Relaxed structures from a DFT study of Ag on Al's site in AlN (P63mc)

They can include metastable forms and reference structures, such as a clean host or a free molecule. Learned potentials proposed many of the starting structures, and made any amorphous part.

A periodic cell (AgAl149N150, net moment 2 μB), relaxed in HSE06:
300
Lattice="15.5237 0 0 -7.7618 13.4439 0 0 0 14.9044" pbc="T T T"
Al 3.1 1.793 -0.001
Al 6.2 1.8 -0.001
Al 12.425 1.842 -0.001
Al 9.284 1.856 0.003
Al -1.542 4.498 0.002
Al 1.551 4.476 0
Al 4.651 4.477 0
Al 7.745 4.501 0.003
Al -0.001 7.161 0.001
Al 3.105 7.153 0
Al 6.215 7.151 0.003
Al 1.555 9.806 0.015
Al 4.683 9.794 0.011
Al -6.197 12.549 0.001
Al 6.245 12.542 0.006
Al -3.112 12.552 0.001
Al -0.035 12.575 0.013
N -0.003 1.791 1.897
N 3.102 1.792 1.898
N 6.207 1.793 1.899
N 9.304 1.807 1.905
N 12.421 1.803 1.901
N -1.548 4.487 1.901
N 1.551 4.479 1.898
N 4.653 4.479 1.899
N 7.754 4.487 1.903
N 10.865 4.486 1.897
N -3.103 7.173 1.897
N 0.002 7.168 1.9
N 3.104 7.166 1.9
N 6.209 7.162 1.903
N 9.313 7.171 1.898
N 4.663 9.841 1.908
N -4.655 9.861 1.897
N -1.549 9.861 1.898
N 1.554 9.851 1.905
N 7.762 9.857 1.898
N -6.206 12.548 1.899
N -3.105 12.55 1.899
N 6.215 12.545 1.902
N -0.001 12.552 1.903
N 3.109 12.545 2.106
Al 1.55 0.897 2.484
Al 4.655 0.898 2.484
Al 7.761 0.903 2.491
Al 10.862 0.94 2.501
Al 13.967 0.896 2.485
Al -0.001 3.584 2.484
Al 3.102 3.583 2.485
Al 6.206 3.586 2.486
Al 9.309 3.599 2.487
Al 12.42 3.596 2.484
Al -1.552 6.276 2.486
Al 1.552 6.27 2.485
Al 4.656 6.269 2.486
Al 7.763 6.275 2.488
Al 10.867 6.278 2.481
Al -3.104 8.964 2.483
Al -0.003 8.957 2.489
Al 3.108 8.955 2.495
Al 6.218 8.951 2.49
Al 9.317 8.963 2.482
Al 1.523 11.631 2.51
Al 4.691 11.623 2.508
Al 7.77 11.649 2.486
Al -4.656 11.651 2.486
Al -1.557 11.652 2.487
N 1.551 0.896 4.381
N 4.655 0.897 4.382
N 7.76 0.897 4.388
N 10.865 0.909 4.398
N 13.97 0.896 4.384
N -0.001 3.585 4.382
N 3.103 3.584 4.382
N 6.208 3.586 4.383
N 9.313 3.591 4.385
N 12.419 3.589 4.382
N -1.553 6.276 4.383
N 1.551 6.272 4.382
N 4.657 6.272 4.383
N 7.763 6.275 4.385
N 10.867 6.277 4.38
N -3.104 8.964 4.381
N 0 8.961 4.385
N 3.105 8.96 4.39
N 6.213 8.959 4.387
N 9.316 8.963 4.381
N 1.542 11.645 4.402
N 4.668 11.643 4.402
N -4.656 11.651 4.382
N -1.554 11.652 4.384
N 7.765 11.651 4.383
Al 0 1.793 4.967
Al 3.103 1.792 4.968
Al 6.206 1.794 4.969
Al 9.31 1.8 4.975
Al 12.422 1.799 4.974
Al -1.552 4.483 4.968
Al 1.551 4.48 4.969
Al 4.655 4.48 4.969
Al 7.759 4.484 4.969
Al 10.867 4.486 4.967
Al -3.105 7.172 4.968
Al 0 7.168 4.97
Al 3.104 7.165 4.97
Al 6.21 7.167 4.97
Al 9.316 7.172 4.968
Al -4.656 9.859 4.968
Al -1.553 9.859 4.969
Al 1.551 9.853 4.979
Al 4.661 9.851 4.978
Al 7.765 9.858 4.969
Al -6.208 12.548 4.968
Al -3.106 12.549 4.969
Al -0.006 12.55 4.978
Al 3.106 12.549 4.961
Al 6.216 12.548 4.976
N 0.001 1.793 6.864
N 3.103 1.792 6.865
N 6.206 1.794 6.864
N 9.312 1.796 6.87
N 12.42 1.796 6.869
N -1.552 4.483 6.864
N 1.551 4.48 6.865
N 4.655 4.48 6.865
N 7.759 4.483 6.864
N 10.867 4.485 6.863
N -3.105 7.172 6.865
N 0 7.17 6.866
N 3.104 7.166 6.865
N 6.209 7.168 6.866
N 9.315 7.171 6.865
N -4.657 9.859 6.865
N -1.553 9.859 6.865
N 1.552 9.858 6.873
N 4.658 9.856 6.872
N 7.764 9.858 6.865
N -6.209 12.548 6.865
N -3.106 12.548 6.865
N -0.002 12.548 6.872
N 3.105 12.549 6.864
N 6.212 12.548 6.871
Al 7.758 0.9 7.449
Al 10.866 0.897 7.45
Al 9.314 3.591 7.449
Al 3.105 8.957 7.45
Al 1.551 0.896 7.452
Al 4.655 0.897 7.452
Al 13.973 0.898 7.451
Al -0.001 3.585 7.452
Al 3.103 3.584 7.452
Al 6.208 3.586 7.451
Al 12.418 3.59 7.45
Al -1.553 6.275 7.451
Al 1.551 6.272 7.452
Al 4.657 6.272 7.452
Al 7.762 6.275 7.451
Al 10.867 6.276 7.453
Al -3.105 8.963 7.453
Al -0.003 8.961 7.452
Al 6.213 8.96 7.451
Al 9.315 8.963 7.453
Al 7.765 11.65 7.452
Al -4.657 11.651 7.452
Al -1.555 11.651 7.452
Al 1.555 11.653 7.453
Al 4.657 11.652 7.451
N 1.551 0.896 9.349
N 4.655 0.897 9.349
N 7.756 0.9 9.341
N 10.865 0.899 9.35
N 13.973 0.898 9.344
N -0.001 3.585 9.349
N 3.103 3.584 9.349
N 6.208 3.586 9.347
N 9.313 3.593 9.342
N 12.418 3.591 9.345
N -1.553 6.275 9.348
N 1.551 6.272 9.349
N 4.657 6.272 9.348
N 7.762 6.275 9.347
N 10.867 6.276 9.35
N -0.003 8.961 9.347
N 3.104 8.956 9.342
N 6.214 8.959 9.345
N 7.765 11.649 9.347
N -4.657 11.651 9.349
N -1.555 11.65 9.347
N -3.104 8.964 9.35
N 9.315 8.963 9.35
N 1.555 11.654 9.356
N 4.656 11.651 9.352
Al -0.001 1.793 9.937
Al 3.102 1.792 9.936
Al 6.206 1.795 9.935
Al 9.306 1.8 9.922
Al 12.423 1.799 9.926
Al -1.553 4.483 9.934
Al 1.55 4.48 9.936
Al 4.655 4.48 9.935
Al 7.76 4.484 9.933
Al 10.865 4.483 9.936
Al -3.105 7.171 9.936
Al -0.001 7.169 9.934
Al 3.104 7.166 9.935
Al 6.209 7.168 9.934
Al 9.314 7.171 9.936
Al 4.658 9.85 9.922
Al -4.657 9.859 9.936
Al -1.552 9.859 9.936
Al 1.554 9.851 9.923
Al 7.762 9.858 9.937
Al -6.209 12.548 9.935
Al -3.106 12.549 9.935
Al 6.214 12.55 9.928
Al -0.006 12.553 9.924
Al 3.109 12.554 9.94
N -0.001 1.792 11.835
N 3.102 1.792 11.833
N 6.203 1.795 11.832
N 9.293 1.808 11.806
N 12.43 1.805 11.814
N -1.55 4.486 11.83
N 1.55 4.479 11.833
N 4.653 4.479 11.832
N 7.755 4.486 11.828
N 10.865 4.484 11.834
N -3.104 7.173 11.834
N 0.001 7.169 11.831
N 3.103 7.162 11.832
N 6.208 7.164 11.828
N 9.313 7.171 11.833
N 1.556 9.846 11.815
N 4.657 9.837 11.81
N -4.656 9.86 11.834
N -1.549 9.861 11.835
N 7.761 9.858 11.835
N -6.207 12.548 11.832
N -3.106 12.549 11.832
N -0.008 12.557 11.817
N 6.219 12.551 11.82
N 3.112 12.557 11.858
Al 1.55 0.895 12.419
Al 4.654 0.898 12.419
Al 7.76 0.904 12.412
Al 10.857 0.945 12.403
Al 13.966 0.896 12.416
Al -0.003 3.585 12.419
Al 3.102 3.584 12.418
Al 6.207 3.588 12.418
Al 9.306 3.594 12.422
Al 12.421 3.592 12.421
Al -1.552 6.276 12.418
Al 1.551 6.27 12.418
Al 4.657 6.27 12.418
Al 7.76 6.275 12.419
Al 10.866 6.277 12.421
Al -3.103 8.964 12.421
Al 0.003 8.96 12.417
Al 3.108 8.955 12.413
Al 6.21 8.953 12.421
Al 9.315 8.963 12.421
Al 1.541 11.643 12.368
Al 4.68 11.626 12.394
Al -4.656 11.652 12.418
Al -1.553 11.655 12.417
Al 7.765 11.651 12.42
N 10.838 1.183 14.244
N 1.373 11.536 14.248
N 1.55 0.897 14.319
N 4.652 0.898 14.318
N 7.755 0.91 14.316
N 13.961 0.894 14.319
N 0 3.585 14.318
N 3.101 3.582 14.317
N 6.202 3.589 14.318
N 9.283 3.64 14.317
N 12.438 3.63 14.317
N -1.549 6.282 14.316
N 1.551 6.267 14.318
N 4.657 6.265 14.318
N 7.762 6.279 14.316
N 10.868 6.285 14.318
N -0.006 8.945 14.317
N 3.11 8.943 14.316
N 6.233 8.919 14.317
N -3.101 8.967 14.318
N 9.32 8.963 14.318
N 4.857 11.49 14.255
N 7.792 11.648 14.317
N -4.652 11.652 14.317
N -1.566 11.655 14.317
Al -0.005 1.792 14.902
Al 10.862 4.491 14.898
Al -3.103 7.174 14.902
Al 9.314 7.172 14.902
Al -4.655 9.86 14.903
Al -1.549 9.86 14.902
Al 7.764 9.852 14.9
Ag 3.158 12.6 14.851

A periodic cell (AgAl149N150, net moment 2 μB), relaxed in HSE06:
300
Lattice="15.5237 0 0 -7.7618 13.4439 0 0 0 14.9044" pbc="T T T"
Al 0.003 1.795 0
Al 3.103 1.795 0
Al 6.204 1.795 -0.001
Al 9.286 1.816 0.012
Al 12.445 1.815 0.012
Al -1.548 4.487 0.001
Al 1.553 4.481 0
Al 4.654 4.481 0
Al 7.755 4.488 0.001
Al -3.107 7.171 -0.001
Al -0.004 7.162 0
Al 3.103 7.165 -0.001
Al 6.21 7.162 0
Al 9.314 7.171 -0.001
Al 1.544 9.826 0.009
Al 4.662 9.825 0.01
Al -4.658 9.858 -0.001
Al -6.203 12.55 0.001
Al -3.114 12.55 0
Al -0.033 12.559 0.01
Al 6.24 12.559 0.011
Ag 3.102 12.545 0.12
N -0.005 1.791 1.899
N 3.104 1.793 1.897
N 6.212 1.791 1.899
N 9.317 1.793 1.905
N 12.414 1.793 1.905
N -1.552 4.482 1.898
N 1.552 4.481 1.898
N 4.655 4.481 1.897
N 7.759 4.482 1.898
N 10.865 4.481 1.898
N -3.106 7.17 1.897
N -0.001 7.169 1.898
N 3.104 7.175 1.898
N 6.208 7.169 1.898
N 9.313 7.17 1.897
N -4.658 9.86 1.897
N -1.553 9.859 1.897
N 1.55 9.864 1.904
N 4.657 9.863 1.904
N 7.76 9.859 1.897
N -6.21 12.549 1.898
N -3.107 12.549 1.898
N 0.002 12.545 1.904
N 6.206 12.545 1.905
N 3.105 12.55 2.266
Al 1.551 0.897 2.484
Al 4.656 0.897 2.484
Al 7.765 0.894 2.495
Al 13.966 0.894 2.495
Al -0.001 3.585 2.484
Al 3.104 3.585 2.484
Al 6.208 3.585 2.484
Al 9.312 3.589 2.488
Al 12.419 3.589 2.488
Al -1.554 6.275 2.485
Al 1.552 6.274 2.484
Al 4.655 6.274 2.484
Al 7.761 6.275 2.485
Al 10.865 6.275 2.483
Al -3.106 8.963 2.483
Al -0.003 8.961 2.488
Al 3.104 8.968 2.495
Al 6.211 8.96 2.488
Al 9.314 8.963 2.483
Al -4.658 11.651 2.485
Al -1.557 11.651 2.488
Al 7.764 11.651 2.488
Al 10.866 0.919 2.56
Al 1.533 11.642 2.558
Al 4.675 11.642 2.559
N 1.552 0.897 4.381
N 4.655 0.897 4.381
N 7.761 0.897 4.392
N 10.865 0.942 4.448
N 13.97 0.897 4.392
N 0 3.586 4.381
N 3.104 3.585 4.381
N 6.207 3.586 4.381
N 9.309 3.593 4.385
N 12.422 3.593 4.385
N -1.554 6.275 4.381
N 1.551 6.273 4.381
N 4.656 6.273 4.381
N 7.761 6.275 4.381
N 10.865 6.276 4.381
N -3.107 8.962 4.38
N -0.005 8.956 4.384
N 3.104 8.963 4.392
N 6.212 8.956 4.384
N 9.314 8.962 4.381
N 1.513 11.63 4.446
N 4.695 11.63 4.447
N -4.658 11.651 4.381
N -1.561 11.652 4.384
N 7.769 11.652 4.385
Al 3.104 12.549 4.921
Al 0.002 1.795 4.969
Al 3.104 1.794 4.968
Al 6.205 1.795 4.969
Al 9.304 1.807 4.992
Al 12.427 1.807 4.992
Al -1.551 4.485 4.969
Al 1.552 4.481 4.968
Al 4.655 4.481 4.968
Al 7.758 4.485 4.969
Al 10.865 4.484 4.969
Al -3.106 7.171 4.968
Al -0.003 7.167 4.969
Al 3.104 7.167 4.969
Al 6.21 7.166 4.969
Al 9.313 7.171 4.968
Al 1.544 9.845 4.992
Al 4.664 9.845 4.992
Al -4.658 9.859 4.967
Al -1.555 9.858 4.968
Al 7.763 9.858 4.969
Al -6.206 12.549 4.969
Al -3.11 12.549 4.969
Al -0.017 12.549 4.992
Al 6.225 12.549 4.992
N 0.005 1.796 6.865
N 3.103 1.794 6.865
N 6.202 1.796 6.864
N 9.303 1.801 6.882
N 12.428 1.801 6.882
N -1.551 4.484 6.866
N 1.552 4.481 6.865
N 4.655 4.481 6.865
N 7.758 4.484 6.866
N 10.865 4.484 6.865
N -3.106 7.17 6.866
N -0.002 7.167 6.865
N 3.103 7.163 6.864
N 6.209 7.167 6.866
N 9.313 7.17 6.866
N 1.549 9.846 6.882
N 4.658 9.846 6.882
N -4.658 9.859 6.865
N -1.556 9.858 6.865
N 7.763 9.858 6.865
N -6.207 12.549 6.866
N -3.109 12.549 6.866
N 3.104 12.548 6.851
N -0.013 12.552 6.882
N 6.221 12.552 6.882
Al 10.865 0.895 7.434
Al 1.552 11.652 7.433
Al 4.655 11.652 7.434
Al 1.553 0.897 7.452
Al 4.654 0.897 7.452
Al 7.752 0.902 7.453
Al 13.979 0.902 7.454
Al 0 3.587 7.452
Al 3.103 3.585 7.452
Al 6.207 3.587 7.452
Al 9.311 3.593 7.454
Al 12.419 3.593 7.455
Al -1.554 6.274 7.453
Al 1.551 6.272 7.452
Al 4.656 6.272 7.452
Al 7.761 6.274 7.453
Al 10.865 6.276 7.453
Al -3.107 8.962 7.452
Al -0.007 8.958 7.454
Al 3.103 8.953 7.453
Al 6.214 8.958 7.454
Al 9.314 8.962 7.452
Al -1.561 11.649 7.454
Al 7.768 11.649 7.454
Al -4.658 11.651 7.453
N 4.654 0.897 9.35
N 7.752 0.901 9.343
N 10.865 0.901 9.337
N 13.978 0.901 9.343
N 6.207 3.587 9.35
N 9.312 3.595 9.348
N 12.418 3.595 9.348
N 1.55 6.273 9.35
N 4.657 6.273 9.35
N -0.009 8.958 9.347
N 3.103 8.953 9.343
N 6.216 8.958 9.347
N -1.562 11.647 9.347
N 1.547 11.649 9.337
N 4.66 11.649 9.337
N 7.769 11.647 9.347
N 1.553 0.897 9.35
N 0 3.587 9.35
N 3.103 3.585 9.35
N -1.554 6.275 9.35
N 7.761 6.275 9.35
N 10.865 6.276 9.35
N -3.108 8.962 9.35
N 9.315 8.962 9.35
N -4.658 11.651 9.35
Al 0.002 1.795 9.936
Al 3.103 1.793 9.936
Al 6.205 1.795 9.936
Al 9.307 1.798 9.913
Al 12.424 1.798 9.913
Al -1.552 4.483 9.936
Al 1.551 4.481 9.936
Al 4.655 4.481 9.936
Al 7.759 4.483 9.936
Al 10.865 4.484 9.936
Al -3.106 7.171 9.936
Al -0.002 7.168 9.936
Al 3.103 7.166 9.936
Al 6.209 7.168 9.936
Al 9.313 7.171 9.936
Al -4.658 9.859 9.936
Al -1.556 9.858 9.936
Al 1.55 9.851 9.912
Al 4.657 9.851 9.912
Al 7.763 9.858 9.936
Al -6.209 12.548 9.936
Al -3.108 12.548 9.936
Al 3.103 12.548 9.902
Al -0.009 12.551 9.912
Al 6.216 12.551 9.913
N 0.002 1.795 11.834
N 3.103 1.793 11.834
N 6.205 1.795 11.834
N 9.3 1.799 11.804
N 12.43 1.799 11.804
N -1.552 4.483 11.833
N 1.552 4.481 11.834
N 4.655 4.481 11.834
N 7.758 4.483 11.833
N 10.865 4.481 11.835
N -3.106 7.17 11.834
N -0.002 7.168 11.833
N 3.103 7.166 11.834
N 6.208 7.168 11.833
N 9.313 7.17 11.834
N 1.552 9.844 11.803
N 4.655 9.845 11.803
N -4.658 9.859 11.834
N -1.553 9.859 11.834
N 7.76 9.859 11.835
N -6.209 12.549 11.833
N -3.108 12.549 11.833
N 3.103 12.548 11.802
N -0.014 12.556 11.803
N 6.22 12.556 11.804
Al 10.865 0.907 12.349
Al 1.541 11.646 12.349
Al 4.665 11.646 12.349
Al 1.552 0.897 12.419
Al 4.655 0.897 12.419
Al 7.76 0.896 12.406
Al 13.97 0.896 12.406
Al -0.001 3.586 12.419
Al 3.103 3.585 12.419
Al 6.207 3.586 12.419
Al 9.311 3.583 12.413
Al 12.42 3.583 12.413
Al -1.554 6.274 12.419
Al 1.551 6.273 12.419
Al 4.656 6.273 12.419
Al 7.761 6.274 12.419
Al 10.865 6.274 12.42
Al -3.106 8.963 12.42
Al 0.001 8.962 12.413
Al 3.103 8.963 12.406
Al 6.206 8.962 12.413
Al 9.313 8.963 12.42
Al -4.658 11.651 12.419
Al -1.553 11.654 12.413
Al 7.76 11.654 12.413
N 10.865 1.087 14.213
N 1.387 11.556 14.21
N 4.82 11.556 14.212
N 1.553 0.898 14.319
N 4.654 0.898 14.318
N 7.758 0.898 14.313
N 13.973 0.898 14.313
N 0 3.586 14.319
N 3.103 3.585 14.318
N 6.206 3.586 14.319
N 9.305 3.599 14.315
N 12.426 3.599 14.315
N -1.555 6.275 14.317
N 1.551 6.272 14.318
N 4.656 6.272 14.318
N 7.762 6.275 14.317
N 10.865 6.275 14.318
N -0.009 8.948 14.315
N 6.216 8.948 14.315
N -3.107 8.962 14.318
N 3.103 8.96 14.313
N 9.314 8.962 14.318
N -4.659 11.65 14.317
N -1.57 11.652 14.315
N 7.776 11.652 14.315
Al 10.865 4.483 14.902
Al -1.555 9.858 14.902
Al 7.762 9.858 14.902

A periodic cell (AgAl149N150, charge -1, net moment 1 μB), relaxed in HSE06:
300
Lattice="15.5237 0 0 -7.7618 13.4439 0 0 0 14.9044" pbc="T T T"
Al 3.104 1.797 0.001
Al -1.541 4.493 0.004
Al 1.555 4.48 0.001
Al 4.653 4.48 0.001
Al 7.75 4.493 0.004
Al -0.005 7.154 0.004
Al 6.213 7.154 0.004
Al -6.194 12.552 0.004
Al -3.121 12.552 0.004
N 0.002 1.795 1.9
N 3.104 1.796 1.901
N 6.206 1.795 1.9
N 9.305 1.804 1.905
N 12.427 1.804 1.905
N -1.546 4.486 1.904
N 1.554 4.48 1.901
N 4.654 4.48 1.901
N 7.754 4.486 1.905
N 10.866 4.483 1.899
N -3.104 7.17 1.899
N -0.001 7.162 1.904
N 3.104 7.167 1.9
N 6.209 7.162 1.904
N 9.313 7.17 1.899
N 1.546 9.846 1.905
N 4.662 9.846 1.905
N -4.658 9.86 1.899
N -1.554 9.859 1.899
N 7.762 9.859 1.899
N -0.015 12.55 1.905
N 6.223 12.55 1.905
N -6.203 12.552 1.904
N -3.113 12.552 1.905
N 3.104 12.548 2.129
Al 1.553 0.898 2.485
Al 4.656 0.898 2.485
Al 7.762 0.896 2.483
Al 10.866 0.931 2.493
Al 13.97 0.896 2.483
Al 0.001 3.585 2.485
Al 3.104 3.585 2.486
Al 6.207 3.585 2.485
Al 9.31 3.592 2.483
Al 12.422 3.592 2.483
Al -1.553 6.274 2.488
Al 1.553 6.273 2.485
Al 4.655 6.273 2.485
Al 7.761 6.274 2.488
Al 10.866 6.274 2.481
Al -3.105 8.963 2.481
Al -0.004 8.957 2.483
Al 3.104 8.964 2.483
Al 6.212 8.957 2.482
Al 9.313 8.963 2.48
Al 1.522 11.634 2.493
Al 4.686 11.634 2.493
Al -4.658 11.651 2.488
Al -1.56 11.652 2.483
Al 7.768 11.652 2.483
N 1.553 0.898 4.384
N 4.655 0.897 4.384
N 7.759 0.898 4.385
N 10.866 0.915 4.398
N 13.972 0.898 4.385
N 0.001 3.586 4.384
N 3.104 3.585 4.384
N 6.207 3.586 4.384
N 9.312 3.591 4.383
N 12.42 3.591 4.383
N -1.554 6.275 4.385
N 1.552 6.272 4.384
N 4.656 6.272 4.384
N 7.763 6.275 4.385
N 10.866 6.276 4.381
N -3.107 8.962 4.381
N -0.005 8.959 4.383
N 3.104 8.961 4.385
N 6.213 8.959 4.383
N 9.315 8.962 4.381
N 1.536 11.643 4.398
N 4.672 11.643 4.398
N -4.658 11.65 4.385
N -1.559 11.651 4.383
N 7.767 11.651 4.383
Al 3.104 12.548 4.943
Al 0 1.793 4.967
Al 3.104 1.793 4.969
Al 6.208 1.793 4.967
Al 9.311 1.798 4.971
Al 12.421 1.798 4.97
Al -1.552 4.483 4.968
Al 1.552 4.481 4.969
Al 4.656 4.482 4.969
Al 7.76 4.483 4.968
Al 10.866 4.484 4.966
Al -3.107 7.171 4.968
Al -0.001 7.169 4.968
Al 3.104 7.169 4.967
Al 6.209 7.169 4.968
Al 9.315 7.171 4.968
Al -4.658 9.858 4.968
Al -1.555 9.858 4.966
Al 1.549 9.854 4.97
Al 4.659 9.854 4.97
Al 7.763 9.858 4.966
Al -6.209 12.548 4.968
Al -3.107 12.548 4.968
Al -0.007 12.548 4.971
Al 6.215 12.548 4.97
N 0.002 1.795 6.863
N 3.104 1.794 6.866
N 6.206 1.795 6.863
N 9.311 1.796 6.867
N 12.421 1.796 6.867
N -1.552 4.483 6.865
N 1.552 4.481 6.866
N 4.656 4.481 6.866
N 7.76 4.483 6.865
N 10.866 4.484 6.863
N -3.106 7.171 6.866
N -0.001 7.169 6.865
N 3.104 7.167 6.863
N 6.209 7.169 6.865
N 9.314 7.171 6.866
N -4.658 9.858 6.866
N -1.555 9.858 6.863
N 1.55 9.856 6.867
N 4.658 9.856 6.867
N 7.763 9.858 6.863
N -6.209 12.549 6.865
N -3.107 12.549 6.865
N -0.004 12.548 6.867
N 3.104 12.548 6.851
N 6.212 12.548 6.867
Al 7.759 0.898 7.448
Al 10.866 0.893 7.446
Al 13.973 0.898 7.447
Al 3.104 8.96 7.447
Al 1.555 11.654 7.446
Al 4.653 11.654 7.446
Al 1.552 0.897 7.452
Al 4.656 0.897 7.452
Al 0 3.585 7.452
Al 3.104 3.585 7.453
Al 6.209 3.585 7.452
Al 9.314 3.588 7.45
Al 12.418 3.588 7.45
Al -1.553 6.274 7.452
Al 1.552 6.274 7.452
Al 4.656 6.274 7.452
Al 7.761 6.274 7.452
Al 10.866 6.274 7.454
Al -3.105 8.963 7.454
Al -0.003 8.962 7.45
Al 6.211 8.962 7.45
Al 9.314 8.963 7.454
Al -4.658 11.652 7.452
Al -1.555 11.65 7.451
Al 7.763 11.65 7.45
N 1.553 0.897 9.348
N 4.656 0.897 9.348
N 7.756 0.899 9.338
N 10.866 0.894 9.345
N 13.976 0.899 9.337
N 0 3.586 9.348
N 3.104 3.585 9.35
N 6.208 3.586 9.348
N 9.314 3.59 9.343
N 12.418 3.59 9.343
N -1.554 6.275 9.348
N 1.552 6.273 9.348
N 4.657 6.273 9.348
N 7.762 6.275 9.348
N -0.005 8.961 9.343
N 3.104 8.957 9.337
N 6.213 8.961 9.343
N -1.557 11.649 9.344
N 7.765 11.649 9.343
N -4.658 11.651 9.348
N 1.554 11.653 9.345
N 4.655 11.653 9.345
N 10.866 6.274 9.351
N -3.106 8.963 9.351
N 9.314 8.963 9.351
Al -0.001 1.793 9.937
Al 3.104 1.792 9.937
Al 6.209 1.793 9.937
Al 9.31 1.794 9.927
Al 12.422 1.794 9.927
Al -1.554 4.482 9.937
Al 1.551 4.482 9.937
Al 4.657 4.482 9.937
Al 7.762 4.482 9.937
Al 10.866 4.48 9.94
Al -3.105 7.17 9.939
Al -0.001 7.171 9.937
Al 3.104 7.171 9.937
Al 6.209 7.171 9.937
Al 9.313 7.17 9.939
Al -4.658 9.86 9.939
Al -1.551 9.86 9.94
Al 1.553 9.856 9.927
Al 4.656 9.856 9.927
Al 7.76 9.86 9.94
Al -6.211 12.548 9.937
Al -3.105 12.548 9.937
Al -0.003 12.551 9.927
Al 6.212 12.551 9.927
Al 3.104 12.548 9.953
N 0.004 1.796 11.832
N 3.104 1.794 11.833
N 6.204 1.796 11.833
N 9.298 1.801 11.809
N 12.434 1.802 11.809
N -1.55 4.484 11.83
N 1.553 4.481 11.833
N 4.656 4.481 11.833
N 7.758 4.484 11.83
N 10.866 4.48 11.837
N -3.105 7.17 11.836
N -0.001 7.166 11.83
N 3.104 7.165 11.833
N 6.209 7.166 11.83
N 9.314 7.17 11.836
N 1.552 9.841 11.809
N 4.656 9.841 11.809
N -4.658 9.859 11.836
N -1.552 9.86 11.837
N 7.76 9.86 11.837
N -6.206 12.55 11.83
N -3.109 12.55 11.83
N -0.016 12.557 11.809
N 6.224 12.558 11.809
N 3.104 12.548 11.859
Al 1.552 0.896 12.421
Al 4.656 0.896 12.421
Al 7.763 0.896 12.417
Al 10.866 0.928 12.423
Al 13.969 0.896 12.417
Al -0.001 3.586 12.421
Al 3.104 3.585 12.42
Al 6.209 3.586 12.421
Al 9.31 3.583 12.428
Al 12.422 3.583 12.428
Al -1.551 6.273 12.422
Al 1.551 6.274 12.421
Al 4.657 6.274 12.421
Al 7.76 6.273 12.422
Al 10.866 6.272 12.425
Al -3.104 8.964 12.425
Al 0.003 8.961 12.428
Al 3.104 8.965 12.417
Al 6.205 8.961 12.428
Al 9.312 8.964 12.425
Al 1.525 11.636 12.423
Al 4.684 11.636 12.423
Al -4.658 11.653 12.422
Al -1.553 11.656 12.428
Al 7.761 11.656 12.428
N 10.866 1.187 14.246
N 1.301 11.507 14.246
N 4.908 11.507 14.245
N 1.558 0.901 14.32
N 4.651 0.901 14.32
N 7.751 0.902 14.317
N 13.981 0.902 14.316
N 0.007 3.588 14.32
N 3.104 3.585 14.318
N 6.202 3.588 14.32
N 9.285 3.629 14.321
N 12.447 3.629 14.321
N -1.553 6.274 14.319
N 1.553 6.267 14.32
N 4.655 6.267 14.32
N 7.761 6.274 14.319
N 10.866 6.278 14.321
N -0.023 8.916 14.321
N 6.232 8.916 14.321
N -3.109 8.961 14.321
N 3.104 8.951 14.316
N 9.317 8.961 14.321
N -4.658 11.652 14.319
N -1.605 11.655 14.321
N 7.813 11.655 14.321
Al 0.001 1.794 14.903
Al 6.207 1.794 14.903
Al 9.303 1.825 14.901
Al 12.43 1.825 14.901
Al 10.866 4.478 14.897
Al -3.104 7.17 14.903
Al 3.104 7.168 14.903
Al 9.312 7.17 14.903
Al 1.529 9.833 14.901
Al 4.679 9.834 14.901
Al -4.658 9.861 14.903
Al -1.55 9.861 14.897
Al 7.758 9.861 14.897
Al -0.034 12.541 14.901
Ag 3.104 12.548 14.893
Al 6.242 12.541 14.901
